Computed properties of W2Ru4IrPt (Amm2)

This crystal was built from WRu2Ir (Cmcm; itself a constructed crystal) by replacing 50% of the Ir by Pt in an ordered pattern.

Structure relaxed by r2SCAN in our DFT code. Relaxed separately: the hybrid HSE06 (our DFT code) and PBEsol (our DFT code).

Computing times, on virtual CPUs of a shared AMD EPYC server
Method | k-points | One run
r2SCAN (our DFT code) | 8×8×8 | 1.9 min on 1 CPU
PBEsol (our DFT code) | 8×8×8 | 76 s on 1 CPU
SCAN+rVV10 (VASP) | 8×8×8 | not given
r2SCAN+SOC (our DFT code) | 8×8×8 | 4.2 min on 2 CPUs
HSE06 (our DFT code) | 7×7×7 | 2.9 min on 6 CPUs
RPA@r2SCAN (VASP) | n/a | not given
One run is the wall time to compute the 8-atom cell from scratch, at fixed geometry with those k-points, plus any analysis of its bands, orbitals and charges, which differs between methods. The RPA's time for a cell covers about twenty starts of its program, on the primitive cell and several k-meshes, which count as one run.

HSE06 tends to make a metal's bands too wide and its moments too large, so a GGA is often nearer to measurement. The density of states is a broadened average over interpolated bands, and can be 20% or more from the value at the Fermi level itself.

The crystal is orthorhombic (Amm2). Its primitive cell in JSON:
{"lattice_angstrom": [[2.759, -4.7218, 0.0], [2.759, 4.7218, 0.0], [0.0, 0.0, 4.3714]], "species": ["Ru", "Ru", "Ru", "Ru", "W", "W", "Pt", "Ir"], "fractional": [[0.3304, 0.1669, 0.75], [0.67, 0.8314, 0.25], [0.1686, 0.33, 0.25], [0.8331, 0.6696, 0.75], [0.8366, 0.1634, 0.75], [0.1608, 0.8392, 0.25], [0.334, 0.666, 0.75], [0.6665, 0.3335, 0.25]]}

Property | Method and value
Formation energy (eV/atom) | r2SCAN gives −0.249, HSE06 gives −0.321, PBEsol gives −0.249
Volume per atom (Å³) | r2SCAN gives 14.24, HSE06 gives 14.03, PBEsol gives 14.06
Bulk modulus (GPa) | r2SCAN gives 342, PBEsol gives 350
Density of states within 0.4 eV of E_F (states/eV per atom) | r2SCAN gives 0.52, HSE06 gives 0.31, PBEsol gives 0.57
Shear modulus (GPa) | r2SCAN gives 202, PBEsol gives 208

It has no band gap in r2SCAN, and the states at the Fermi level are mainly Ru d. It has none in HSE06 either.

At 0 K, PBEsol finds no imaginary vibration at the zone centre. Its r2SCAN energy of mixing from WRu2Ir and WRu2Pt in the Cmcm structure is −4 meV/atom. The RPA's numerical error is about 5 meV per atom in a crystal with a clear gap and 15 in one without, or at times three times that, so it doesn't resolve smaller differences. Between two structures, the frozen 4f shell of W can add up to 5 meV per atom for each 1% by which their volumes differ. In RPA@r2SCAN (VASP), at the r2SCAN geometry, this crystal's formation energy from the elements is −0.271 eV/atom, and its energy of mixing from WRu2Ir and WRu2Pt in the Cmcm structure is −9.6 meV/atom.